Relaxed point defects in Hf7SiO16 (P1)

Each is one defect in a periodic cell, named by the atoms that it adds and removes. Nearby atoms may have rearranged, and its site needn't be the most stable one. Unless it was free, the lattice is the bulk crystal's, which may come from another functional.

One interstitial S atom (Hf28O64SSi4, charge -1, atomic moments summing to 0.8 μB), loosely relaxed in r2SCAN:
97
Lattice="-6.8453 7.3323 0.0054 -0.9916 -0.922 -10.0242 -7.7716 -7.3639 0.0145" pbc="T T T"
Hf -8.474 -1.017 -9.98
Si -4.255 -0.663 -9.968
O -6.723 -4.258 -9.167
O -12.382 -2.032 -9.179
O -10.345 -0.631 -9.199
O -8.88 -5.98 -9.07
O -2.754 -0.654 -9.073
O -8.459 1.249 -9.094
O -6.221 2.941 -9.058
O -4.761 -2.099 -8.99
O -8.334 4.408 -8.861
O -8.948 -2.786 -8.801
O -12.302 0.735 -8.849
O -11.051 -4.49 -8.685
O -4.824 0.636 -8.748
O -14.566 -0.874 -8.413
O -7.189 -0.918 -8.4
O -10.602 2.822 -8.438
Hf -10.786 -2.419 -7.916
Hf -7.229 -6.21 -7.847
Hf -6.729 1.099 -7.832
Hf -6.317 4.582 -7.79
Hf -6.563 -2.747 -7.696
Hf -3.184 -2.468 -7.737
Hf -10.159 0.961 -7.726
Hf -2.846 1.054 -7.729
O -7.26 -4.491 -6.739
O -12.398 -3.035 -6.66
O -10.765 -0.761 -6.705
O -6.962 2.827 -6.713
O -3.32 -0.727 -6.615
O -8.507 0.697 -6.638
O -8.982 -6.439 -6.543
O -4.948 -3.016 -6.49
O -10.13 -3.47 -6.206
O -13.395 0.14 -6.162
O -6.022 0.149 -6.153
O -7.352 5.257 -6.189
O -7.695 -2.141 -6.111
O -3.834 1.831 -6.005
O -9.569 3.788 -6.021
O -11.079 1.743 -5.894
Si -11.628 -3.935 -5.339
Hf -8.429 -3.895 -5.202
Si -11.084 3.31 -5.213
Hf -8.307 -7.742 -5.107
Hf -7.784 -0.41 -5.115
Hf -11.749 -0.121 -5.041
Hf -4.364 -0.052 -4.98
Hf -7.845 3.479 -5.018
O -5.347 3.371 -4.41
O -5.655 -3.99 -4.201
O -11.573 -2.014 -4.233
O -7.762 1.598 -4.166
O -2.269 -0.096 -4.055
O -8.099 -5.568 -4.035
O -10.359 -4.186 -3.963
O -4.21 -1.84 -3.991
O -9.541 -0.367 -4.032
O -9.861 3.149 -3.784
O -7.768 5.195 -3.815
O -8.14 -2.562 -3.661
O -13.568 -0.465 -3.736
O -6.282 -0.464 -3.712
O -11.534 1.017 -3.383
O -4.225 1.208 -3.379
Hf -5.613 4.966 -3.037
Hf -6.027 -2.394 -2.891
Hf -10.044 -2.114 -2.764
Hf -9.547 1.299 -2.795
Hf -2.183 1.475 -2.82
Hf -6.118 1.584 -2.757
Hf -6.49 -5.819 -2.66
Hf -2.682 -2.065 -2.632
O -6.893 3.433 -2.483
O -11.815 -2.787 -1.821
O -8.228 -6.347 -1.686
O -6.617 -4.09 -1.7
O -4.456 -2.615 -1.629
O -7.859 1.052 -1.631
O -10.225 -0.52 -1.487
O -9.468 -3.427 -1.286
O -2.51 -0.605 -1.307
O -7.257 -1.668 -1.248
O -6.435 5.56 -1.21
S -5.191 0.051 -0.975
O -10.512 1.825 -1.044
O -8.96 4.024 -1.042
O -12.665 0.499 -0.858
O -2.885 1.69 -0.912
O -5.419 2.409 -0.947
Hf -7.048 3.738 -0.401
Hf -7.793 -3.366 -0.185
Si -11.057 0.344 -0.16
Hf -3.609 3.412 -0.23
Hf -10.766 3.552 -0.056
Hf -6.817 7.194 -0.121

One interstitial S atom (Hf28O64SSi4, charge +1, atomic moments summing to 0.8 μB), loosely relaxed in r2SCAN:
97
Lattice="-6.8453 7.3323 0.0054 -0.9916 -0.922 -10.0242 -7.7716 -7.3639 0.0145" pbc="T T T"
Si -4.195 -0.621 -9.924
O -6.691 -4.226 -9.171
O -12.368 -2.067 -9.156
O -10.37 -0.624 -9.213
O -8.466 1.231 -9.162
O -6.263 2.894 -9.216
O -2.737 -0.57 -9.061
O -8.858 -5.928 -9.03
O -4.729 -2.063 -8.962
O -8.921 -2.734 -8.77
O -4.821 0.67 -8.764
O -12.274 0.778 -8.818
O -8.313 4.529 -8.748
O -11.039 -4.456 -8.562
O -7.136 -0.903 -8.555
O -10.46 2.854 -8.572
O -14.509 -0.837 -8.368
Hf -10.749 -2.411 -7.857
Hf -6.729 1.072 -7.908
Hf -7.203 -6.186 -7.815
Hf -6.269 4.597 -7.81
Hf -6.618 -2.709 -7.721
Hf -3.226 -2.407 -7.686
Hf -10.205 0.985 -7.729
Hf -2.828 1.091 -7.644
O -6.921 2.833 -6.821
O -7.302 -4.456 -6.748
O -10.761 -0.749 -6.692
O -8.518 0.728 -6.691
O -12.416 -3.022 -6.59
O -3.34 -0.686 -6.59
O -8.973 -6.426 -6.493
O -4.993 -3.02 -6.522
O -6.067 0.144 -6.193
O -7.327 5.266 -6.161
O -10.144 -3.458 -6.121
O -7.748 -2.111 -6.131
O -13.404 0.156 -6.119
O -9.629 3.773 -6.065
O -11.142 1.743 -5.936
O -3.854 1.844 -5.919
Si -4.332 -4.029 -5.232
Si -11.655 -3.906 -5.238
Hf -8.425 -3.903 -5.171
Hf -7.858 -0.398 -5.158
Hf -7.884 3.479 -5.191
Hf -8.288 -7.732 -5.092
Hf -11.772 -0.175 -5.022
Hf -4.446 -0.05 -4.993
O -5.456 3.303 -4.313
O -5.789 -3.996 -4.246
O -11.635 -2.096 -4.208
O -7.841 1.696 -4.204
O -9.617 -0.361 -4.071
O -8.158 -5.618 -4.026
O -4.298 -1.85 -4.047
O -2.256 -0.242 -4.002
O -10.406 -4.228 -3.873
O -10.016 3.166 -3.827
O -13.633 -0.518 -3.675
O -6.369 -0.43 -3.744
O -7.729 4.864 -3.667
O -8.174 -2.557 -3.634
O -11.625 1.007 -3.409
O -4.307 1.12 -3.305
Hf -6.067 -2.374 -2.918
Hf -6.255 1.63 -2.898
Hf -5.643 4.924 -2.908
Hf -9.664 1.338 -2.847
Hf -2.217 1.391 -2.796
Hf -6.548 -5.789 -2.671
Hf -10.063 -2.113 -2.733
Hf -2.717 -2.08 -2.724
O -7.999 1.027 -1.783
O -6.372 3.292 -1.847
O -6.615 -4.052 -1.709
O -11.796 -2.773 -1.745
O -4.45 -2.647 -1.67
O -8.272 -6.224 -1.619
O -10.278 -0.51 -1.498
O -2.482 -0.565 -1.342
O -9.434 -3.301 -1.159
O -7.178 -1.585 -1.223
O -8.98 3.997 -1.18
O -6.557 5.66 -1.166
S -4.912 -0.23 -1.109
O -10.552 1.827 -1.051
O -5.773 1.087 -0.899
O -3.036 1.758 -0.946
O -12.676 0.532 -0.833
Si -11.061 0.343 -0.167
Hf -7.289 3.953 -0.156
Hf -7.703 -3.308 -0.149
Hf -14.553 -0.054 -0.068
Hf -3.473 3.524 -0.134
Hf -10.773 3.556 -0.091
Hf -7.55 0.033 -0.032

One interstitial S atom (Hf28O64SSi4, charge +3, atomic moments summing to 0.8 μB), loosely relaxed in r2SCAN:
97
Lattice="-6.8453 7.3323 0.0054 -0.9916 -0.922 -10.0242 -7.7716 -7.3639 0.0145" pbc="T T T"
Hf -15.495 -0.995 -10.001
Hf -8.615 -0.734 -9.924
Si -4.192 -0.434 -9.886
O -6.678 -4.085 -9.275
O -12.326 -2.133 -9.176
O -10.445 -0.579 -9.156
O -8.45 1.239 -9.169
O -2.729 -0.509 -9.089
O -6.267 2.945 -9.145
O -8.771 -5.969 -9.028
O -4.811 -1.822 -8.988
O -8.934 -2.653 -8.869
O -4.811 0.778 -8.731
O -12.254 0.929 -8.744
O -8.308 4.592 -8.725
O -10.908 -4.44 -8.564
O -10.427 2.924 -8.622
O -7.187 -0.826 -8.495
O -14.447 -0.846 -8.28
Hf -10.736 -2.396 -7.812
Hf -6.724 1.13 -7.848
Hf -7.151 -6.218 -7.741
Hf -6.648 -2.65 -7.735
Hf -3.272 -2.353 -7.749
Hf -10.252 1.058 -7.656
Hf -6.277 4.585 -7.707
Hf -2.807 1.126 -7.588
O -7.331 -4.42 -6.83
O -10.771 -0.725 -6.66
O -8.531 0.773 -6.662
O -6.943 2.843 -6.75
O -12.398 -3.048 -6.568
O -5 -2.996 -6.615
O -3.309 -0.667 -6.603
O -8.963 -6.369 -6.421
O -6.064 0.142 -6.183
O -10.137 -3.467 -6.093
O -7.763 -2.116 -6.112
O -9.632 3.833 -6.118
O -7.302 5.258 -6.051
O -13.396 0.181 -6.039
O -11.133 1.782 -5.942
O -3.855 1.836 -5.897
Si -4.294 -3.957 -5.287
Hf -8.424 -3.974 -5.202
Si -11.657 -3.917 -5.192
Hf -7.85 -0.385 -5.16
Hf -7.949 3.46 -5.128
Hf -8.29 -7.716 -5.035
Hf -11.754 -0.163 -4.966
Hf -4.445 -0.087 -5.002
O -5.809 -4.065 -4.399
O -11.652 -2.108 -4.213
O -4.275 -2 -4.217
O -5.436 3.272 -4.245
O -9.612 -0.365 -4.055
O -7.784 1.661 -4.144
O -8.186 -5.642 -3.967
O -2.257 -0.305 -3.938
O -9.942 3.128 -3.882
O -10.434 -4.24 -3.835
O -6.329 -0.52 -3.749
O -8.168 -2.602 -3.642
O -13.629 -0.535 -3.619
O -7.74 4.792 -3.574
O -11.618 1.037 -3.354
O -4.305 1.034 -3.308
Hf -6.094 -2.558 -3.147
Hf -6.189 1.605 -2.853
Hf -5.652 4.89 -2.876
Hf -10.061 -2.147 -2.77
Hf -9.626 1.318 -2.821
Hf -2.281 1.37 -2.752
Hf -2.753 -2.1 -2.747
Hf -6.598 -5.887 -2.601
O -4.498 -2.872 -1.859
O -6.738 -4.068 -1.764
O -11.783 -2.69 -1.723
O -7.912 1.033 -1.722
O -6.248 3.207 -1.705
O -8.333 -6.351 -1.567
O -10.183 -0.525 -1.503
O -2.916 -0.452 -1.338
O -6.816 -1.457 -1.184
O -9.001 4.057 -1.169
O -6.606 5.66 -1.151
O -9.381 -3.205 -1.142
S -5.296 -0.891 -1.07
O -10.508 1.78 -1.008
O -5.549 0.632 -0.927
O -3.102 1.881 -0.92
O -12.637 0.49 -0.786
Si -11.007 0.264 -0.202
Hf -7.699 -3.379 -0.079
Hf -10.778 3.523 -0.098
Hf -3.463 3.677 -0.075
Hf -7.304 3.998 -0.13

One interstitial Be atom (BeHf28O64Si4, charge +2), loosely relaxed in r2SCAN:
97
Lattice="-6.8453 7.3323 0.0054 -0.9916 -0.922 -10.0242 -7.7716 -7.3639 0.0145" pbc="T T T"
Hf -8.323 -0.963 -10.01
Hf -7.847 6.358 -9.968
O -10.24 -0.629 -9.156
O -2.917 -0.632 -9.172
O -8.871 -6.065 -9.127
O -6.743 -4.344 -9.092
O -12.304 -2.042 -9.098
O -5.01 -2.033 -9.145
O -8.423 1.297 -9.088
O -6.266 2.987 -9.116
O -12.239 0.734 -8.767
O -4.937 0.727 -8.8
O -8.825 -2.786 -8.711
O -8.332 4.576 -8.707
O -10.968 -4.465 -8.585
O -10.52 2.905 -8.574
O -7.204 -0.831 -8.328
O -14.476 -0.834 -8.246
Hf -7.232 -6.194 -7.898
Hf -3.364 -2.344 -7.868
Hf -10.698 -2.378 -7.822
Hf -10.178 1.014 -7.752
Hf -6.75 1.165 -7.824
Hf -6.693 -2.678 -7.708
Hf -2.867 1.013 -7.749
Hf -6.254 4.603 -7.687
O -3.349 -0.691 -6.664
O -6.912 2.873 -6.717
O -8.968 -6.416 -6.57
O -7.161 -4.514 -6.596
O -12.362 -3.028 -6.568
O -5.008 -2.861 -6.59
O -10.779 -0.68 -6.648
O -8.578 0.856 -6.549
O -10.143 -3.475 -6.113
O -6.089 0.188 -6.124
O -9.569 3.981 -6.091
O -7.778 -2.124 -6.043
O -3.86 1.78 -5.982
O -11.253 2.013 -5.953
O -7.155 5.295 -5.966
O -13.304 0.549 -5.94
Be -5.995 -5.141 -5.691
Si -11.655 -4.016 -5.258
Si -4.175 -3.692 -5.197
Hf -8.266 -7.628 -5.089
Hf -8.511 -3.89 -5.067
Hf -7.821 -0.349 -5.109
Hf -7.897 3.449 -5.065
Hf -4.438 -0.119 -5.046
Hf -11.673 -0.203 -4.887
O -5.805 -4.045 -4.4
O -5.35 3.313 -4.282
O -4.259 -2.091 -4.246
O -11.579 -2.035 -4.092
O -8.149 -5.633 -3.984
O -9.587 -0.31 -4.011
O -2.218 -0.324 -4.015
O -7.701 1.666 -4.016
O -10.419 -4.293 -3.904
O -9.893 3.131 -3.863
O -6.304 -0.559 -3.684
O -13.599 -0.543 -3.665
O -8.224 -2.59 -3.555
O -7.705 4.747 -3.504
O -4.274 0.997 -3.386
O -11.586 1.069 -3.342
Hf -6.131 -2.485 -2.912
Hf -5.632 4.87 -2.9
Hf -2.277 1.329 -2.76
Hf -2.735 -2.063 -2.7
Hf -9.57 1.353 -2.747
Hf -10.076 -2.067 -2.64
Hf -6.084 1.43 -2.615
Hf -6.565 -5.975 -2.519
O -6.664 -4.156 -1.713
O -11.802 -2.652 -1.662
O -4.506 -2.642 -1.744
O -6.178 3.191 -1.687
O -8.353 -6.404 -1.59
O -7.878 1.003 -1.62
O -2.942 -0.459 -1.479
O -10.225 -0.451 -1.442
O -7.098 -1.68 -1.179
O -9.457 -3.318 -1.146
O -8.995 4.088 -1.121
O -6.6 5.673 -1.142
O -10.505 1.866 -0.984
O -3.222 1.851 -1.023
O -5.386 0.518 -0.802
O -12.665 0.513 -0.737
Hf -3.97 -3.715 -0.108
Hf -7.744 -3.347 -0.146
Si -11.007 0.358 -0.085
Si -3.748 0.362 -0.142
Hf -3.518 3.584 -0.097
Hf -7.255 3.989 -0.142

One interstitial Be atom (BeHf28O64Si4), loosely relaxed in r2SCAN:
97
Lattice="-6.8453 7.3323 0.0054 -0.9916 -0.922 -10.0242 -7.7716 -7.3639 0.0145" pbc="T T T"
Hf -15.563 -0.939 -10.001
O -6.688 -4.347 -9.188
O -12.253 -2.074 -9.15
O -10.204 -0.642 -9.194
O -2.914 -0.593 -9.188
O -8.35 1.275 -9.151
O -8.836 -6.043 -9.1
O -4.945 -2.018 -9.15
O -6.237 3.013 -9.137
O -12.193 0.742 -8.791
O -4.918 0.741 -8.775
O -8.808 -2.773 -8.744
O -8.333 4.624 -8.716
O -10.952 -4.467 -8.551
O -10.369 2.868 -8.631
O -7.146 -0.84 -8.419
O -14.424 -0.857 -8.345
Hf -7.182 -6.206 -7.82
Hf -6.726 -2.74 -7.793
Hf -10.658 -2.404 -7.829
Hf -3.371 -2.369 -7.839
Hf -6.726 1.144 -7.805
Hf -10.151 0.985 -7.743
Hf -2.863 1.023 -7.665
Hf -6.233 4.607 -7.727
O -7.415 -4.484 -6.782
O -5.072 -3.107 -6.74
O -10.731 -0.731 -6.677
O -3.445 -0.718 -6.665
O -6.93 2.875 -6.739
O -8.986 -6.567 -6.566
O -12.353 -3.049 -6.571
O -8.514 0.781 -6.621
O -9.657 3.871 -6.16
O -10.09 -3.457 -6.071
O -7.711 -2.112 -6.113
O -13.388 0.19 -6.087
O -6.047 0.184 -6.116
O -7.276 5.272 -6.102
O -11.125 1.82 -5.956
O -3.806 1.802 -5.878
Si -4.377 -3.877 -5.297
Si -11.604 -3.949 -5.217
Hf -7.996 3.517 -5.155
Hf -8.282 -7.736 -5.055
Hf -8.354 -3.888 -5.109
Hf -7.812 -0.404 -5.135
Hf -11.728 -0.077 -5.015
Hf -4.419 -0.178 -4.914
O -4.344 -2.254 -4.495
O -5.906 -4.061 -4.321
O -11.61 -1.996 -4.183
O -5.337 3.307 -4.221
O -9.576 -0.281 -4.058
O -7.751 1.751 -4.114
O -8.197 -5.656 -4.025
O -2.325 -0.258 -4.042
O -9.904 3.138 -3.875
O -10.387 -4.198 -3.822
O -6.337 -0.404 -3.719
O -7.708 4.904 -3.656
O -8.184 -2.451 -3.642
O -13.596 -0.478 -3.648
O -11.56 1.077 -3.362
O -4.284 1.073 -3.203
Hf -6.039 -2.377 -2.946
Hf -5.635 4.958 -2.888
Hf -2.896 -2.141 -2.831
Hf -9.573 1.362 -2.81
Hf -2.201 1.41 -2.769
Hf -6.192 1.665 -2.8
Hf -6.536 -5.832 -2.656
Hf -10.062 -2.049 -2.748
Be -4.403 -0.192 -2.151
O -6.732 -4.091 -1.764
O -4.476 -2.925 -1.804
O -11.788 -2.633 -1.713
O -7.825 1.066 -1.697
O -6.237 3.283 -1.701
O -8.31 -6.327 -1.629
O -10.198 -0.457 -1.5
O -2.949 -0.398 -1.47
O -7.008 -1.629 -1.165
O -9.426 -3.208 -1.149
O -8.971 4.16 -1.147
O -6.572 5.715 -1.136
O -10.419 1.834 -0.999
O -3.092 1.919 -0.961
O -5.23 0.47 -0.91
O -12.623 0.565 -0.804
Hf -7.699 -3.35 -0.169
Si -10.978 0.353 -0.141
Hf -10.745 3.559 -0.096
Hf -3.468 3.669 -0.106
Hf -7.306 4.032 -0.106
Hf -7.304 0.008 -0.036
Si -3.573 0.436 -0.004

One interstitial Be atom (BeHf28O64Si4, charge +1, atomic moments summing to 0.7 μB), loosely relaxed in r2SCAN:
97
Lattice="-6.8453 7.3323 0.0054 -0.9916 -0.922 -10.0242 -7.7716 -7.3639 0.0145" pbc="T T T"
Hf -15.556 -0.952 -9.999
Si -4.552 -0.487 -10.003
O -6.691 -4.332 -9.181
O -10.219 -0.638 -9.205
O -2.91 -0.596 -9.199
O -8.37 1.279 -9.154
O -8.84 -6.044 -9.098
O -12.265 -2.072 -9.147
O -4.942 -2.009 -9.132
O -6.244 3.005 -9.145
O -12.2 0.744 -8.797
O -4.91 0.745 -8.77
O -8.813 -2.768 -8.744
O -8.332 4.613 -8.718
O -10.946 -4.464 -8.572
O -10.398 2.882 -8.641
O -7.154 -0.836 -8.424
O -14.437 -0.852 -8.332
Hf -7.174 -6.197 -7.826
Hf -6.721 -2.729 -7.776
Hf -10.666 -2.401 -7.834
Hf -3.363 -2.38 -7.841
Hf -6.741 1.152 -7.833
Hf -10.162 0.992 -7.747
Hf -2.836 1.039 -7.699
Hf -6.232 4.61 -7.729
O -7.392 -4.475 -6.776
O -5.063 -3.066 -6.695
O -10.731 -0.727 -6.684
O -3.42 -0.706 -6.68
O -6.927 2.872 -6.747
O -8.981 -6.527 -6.557
O -12.358 -3.052 -6.573
O -8.515 0.785 -6.624
O -10.097 -3.459 -6.08
O -7.714 -2.104 -6.095
O -13.379 0.2 -6.093
O -6.051 0.192 -6.132
O -9.66 3.889 -6.136
O -7.264 5.268 -6.08
O -11.116 1.818 -5.955
O -3.805 1.802 -5.889
Si -4.363 -3.884 -5.282
Si -11.606 -3.94 -5.216
Hf -7.983 3.501 -5.164
Hf -8.27 -7.712 -5.075
Hf -8.374 -3.9 -5.127
Hf -7.811 -0.387 -5.133
Hf -11.726 -0.091 -5.02
Hf -4.42 -0.127 -5.009
O -4.33 -2.153 -4.411
O -5.869 -4.043 -4.312
O -11.609 -2.024 -4.196
O -5.343 3.283 -4.22
O -9.568 -0.303 -4.051
O -7.757 1.731 -4.119
O -8.179 -5.648 -4.015
O -2.293 -0.274 -4.026
O -9.922 3.157 -3.855
O -10.398 -4.222 -3.832
O -13.601 -0.492 -3.652
O -6.307 -0.44 -3.706
O -8.181 -2.502 -3.624
O -7.709 4.845 -3.627
O -11.561 1.062 -3.371
O -4.287 1.006 -3.221
Hf -6.093 -2.425 -2.953
Hf -5.631 4.945 -2.895
Hf -2.823 -2.145 -2.837
Hf -9.581 1.349 -2.803
Hf -2.186 1.405 -2.772
Hf -6.197 1.658 -2.805
Hf -10.063 -2.056 -2.743
Hf -6.529 -5.859 -2.64
Be -4.407 -0.146 -2.089
O -4.486 -2.76 -1.772
O -6.689 -4.104 -1.742
O -11.787 -2.627 -1.713
O -7.828 1.068 -1.698
O -6.216 3.267 -1.695
O -8.31 -6.333 -1.622
O -10.197 -0.45 -1.5
O -2.962 -0.415 -1.48
O -9.429 -3.235 -1.162
O -7.051 -1.637 -1.183
O -8.974 4.129 -1.177
O -6.589 5.706 -1.149
O -10.456 1.852 -1.018
O -3.104 1.901 -0.969
O -5.238 0.463 -0.899
O -12.63 0.545 -0.802
Hf -7.709 -3.344 -0.161
Si -10.982 0.355 -0.138
Hf -10.765 3.582 -0.114
Hf -3.474 3.66 -0.117
Hf -7.302 4.027 -0.117
Hf -7.323 -0.004 -0.036

One interstitial F atom (FHf28O64Si4, charge -1), loosely relaxed in r2SCAN:
97
Lattice="-6.8453 7.3323 0.0054 -0.9916 -0.922 -10.0242 -7.7716 -7.3639 0.0145" pbc="T T T"
Hf -7.856 6.369 -10.014
O -12.31 -2.089 -9.163
O -10.253 -0.669 -9.191
O -2.946 -0.64 -9.23
O -8.474 1.345 -9.152
O -6.301 2.999 -9.175
O -8.866 -6.072 -9.107
O -6.736 -4.348 -9.118
O -5.105 -1.955 -9.122
O -12.28 0.661 -8.772
O -4.96 0.749 -8.808
O -8.841 -2.804 -8.749
O -8.308 4.548 -8.718
O -10.974 -4.492 -8.594
O -10.656 2.807 -8.413
O -14.499 -0.867 -8.34
O -7.282 -0.812 -8.331
Hf -3.408 -2.422 -7.98
Hf -10.702 -2.41 -7.852
Hf -6.794 1.171 -7.857
Hf -7.222 -6.209 -7.791
Hf -10.2 0.95 -7.758
Hf -2.869 0.966 -7.77
Hf -6.759 -2.701 -7.704
Hf -6.29 4.6 -7.739
O -7.413 -4.471 -6.726
O -10.742 -0.759 -6.662
O -3.44 -0.753 -6.727
O -6.937 2.864 -6.74
O -9.012 -6.565 -6.573
O -12.361 -3.064 -6.634
O -5.082 -2.987 -6.624
O -8.564 0.863 -6.584
O -6.076 0.211 -6.153
O -9.681 3.902 -6.213
O -10.116 -3.478 -6.132
O -13.4 0.166 -6.092
O -7.291 5.244 -6.084
O -7.772 -2.075 -6.041
O -11.203 1.752 -6.014
O -3.816 1.774 -6.006
Si -4.321 -4.008 -5.381
Si -11.614 -4.017 -5.321
Hf -8.289 -7.747 -5.067
Hf -8.43 -3.88 -5.082
Hf -7.814 -0.31 -5.108
Hf -8.031 3.472 -5.143
Hf -11.738 -0.074 -4.992
Hf -4.424 -0.114 -5.034
O -5.765 -3.924 -4.367
O -5.27 3.394 -4.348
O -11.56 -1.903 -4.111
O -7.657 1.728 -4.071
O -9.971 3.034 -4.088
O -8.154 -5.625 -4.009
O -4.207 -1.851 -4
O -9.547 -0.251 -4.02
O -2.233 -0.244 -3.996
O -10.396 -4.229 -3.921
O -13.606 -0.5 -3.66
O -6.305 -0.511 -3.708
O -7.71 4.892 -3.654
O -8.175 -2.539 -3.555
O -4.294 1.11 -3.426
O -11.592 1.102 -3.347
Hf -6.023 -2.455 -2.951
Hf -5.574 4.902 -2.975
Hf -9.575 1.427 -2.756
Hf -2.295 1.396 -2.784
Hf -10.049 -1.992 -2.715
Hf -6.575 -5.929 -2.587
Hf -2.694 -1.993 -2.575
Hf -6.1 1.451 -2.645
F -8.658 3.236 -2.032
O -4.416 -2.788 -1.759
O -6.12 3.228 -1.753
O -6.655 -4.141 -1.737
O -11.781 -2.593 -1.709
O -7.856 0.873 -1.697
O -8.373 -6.343 -1.605
O -10.237 -0.417 -1.474
O -3.042 -0.318 -1.53
O -6.624 5.692 -1.227
O -9.44 -3.225 -1.148
O -6.985 -1.703 -1.146
O -3.23 1.943 -1.025
O -10.49 1.878 -0.949
O -12.679 0.513 -0.797
O -5.405 0.588 -0.798
O -9.134 4.836 -0.48
Hf -7.72 -3.382 -0.167
Hf -7.305 4.016 -0.246
Si -11.029 0.362 -0.112
Si -3.783 0.431 -0.129
Hf -3.519 3.668 -0.117
Hf -3.979 -3.709 -0.036
Hf -7.333 -0.07 -0.018

One interstitial F atom (FHf28O64Si4, charge +1), loosely relaxed in r2SCAN:
97
Lattice="-6.8453 7.3323 0.0054 -0.9916 -0.922 -10.0242 -7.7716 -7.3639 0.0145" pbc="T T T"
Hf -8.312 -1.008 -9.993
Si -4.775 -0.461 -9.986
O -12.321 -2.098 -9.155
O -10.243 -0.677 -9.181
O -2.98 -0.586 -9.154
O -6.324 2.983 -9.154
O -6.741 -4.381 -9.087
O -5.044 -1.972 -9.059
O -8.416 1.261 -9.101
O -8.894 -6.03 -9.05
O -12.273 0.686 -8.802
O -10.447 2.867 -8.834
O -8.83 -2.825 -8.731
O -4.96 0.769 -8.724
O -8.387 4.548 -8.693
O -11.007 -4.468 -8.557
O -14.554 -0.877 -8.359
O -7.246 -0.855 -8.283
Hf -7.236 -6.234 -7.796
Hf -10.695 -2.42 -7.844
Hf -3.404 -2.353 -7.836
Hf -10.168 0.949 -7.775
Hf -6.776 1.144 -7.801
Hf -6.749 -2.743 -7.682
Hf -2.854 1.028 -7.709
Hf -6.283 4.628 -7.719
O -7.381 -4.502 -6.703
O -10.702 -0.742 -6.683
O -6.892 2.862 -6.737
O -5.043 -3.066 -6.636
O -12.37 -3.015 -6.597
O -3.415 -0.714 -6.638
O -8.997 -6.534 -6.525
O -8.558 0.86 -6.547
O -9.661 3.823 -6.161
O -10.107 -3.453 -6.094
O -13.382 0.122 -6.106
O -6.075 0.216 -6.097
O -7.717 -2.115 -5.997
O -11.163 1.747 -6.018
O -7.299 5.231 -6.039
O -3.802 1.828 -5.927
Si -4.322 -4.03 -5.328
Si -11.624 -3.916 -5.242
Hf -8.266 -7.725 -5.061
Hf -8.412 -3.917 -5.081
Hf -7.798 -0.351 -5.085
Hf -7.962 3.394 -5.143
Hf -11.73 -0.154 -5.018
Hf -4.431 -0.034 -4.993
O -5.74 -3.983 -4.31
O -5.321 3.313 -4.289
O -11.573 -2.051 -4.203
O -4.282 -1.881 -4.124
O -8.134 -5.662 -3.996
O -9.546 -0.348 -4.008
O -7.71 1.686 -3.999
O -10.36 -4.219 -3.85
O -2.207 -0.301 -3.931
O -9.935 3.12 -3.917
O -13.607 -0.559 -3.631
O -6.312 -0.503 -3.649
O -7.691 4.721 -3.59
O -8.126 -2.607 -3.518
O -11.569 1.034 -3.399
O -4.251 1.065 -3.303
Hf -6.021 -2.457 -2.915
Hf -2.717 -2.158 -2.869
Hf -5.602 4.85 -2.917
Hf -9.565 1.302 -2.763
Hf -2.263 1.422 -2.763
Hf -10.039 -2.104 -2.734
Hf -6.529 -5.937 -2.591
Hf -6.097 1.431 -2.582
O -6.518 -4.162 -1.658
O -11.759 -2.69 -1.733
O -4.338 -2.708 -1.707
O -6.197 3.185 -1.682
O -8.351 -6.284 -1.583
O -7.877 0.931 -1.619
O -10.234 -0.503 -1.488
O -3.063 -0.39 -1.433
F -8.857 3.573 -1.444
O -1.869 -1.228 -1.156
O -9.431 -3.292 -1.139
O -6.984 -1.706 -1.136
O -6.458 5.578 -1.099
O -10.548 1.78 -1.021
O -3.212 1.886 -0.961
O -12.697 0.462 -0.814
O -5.372 0.569 -0.725
Hf -7.711 -3.396 -0.16
Hf -4.106 -3.854 -0.099
Si -11.062 0.289 -0.15
Hf -3.518 3.644 -0.096
Hf -7.261 3.979 -0.088
Hf -6.934 7.237 -0.032
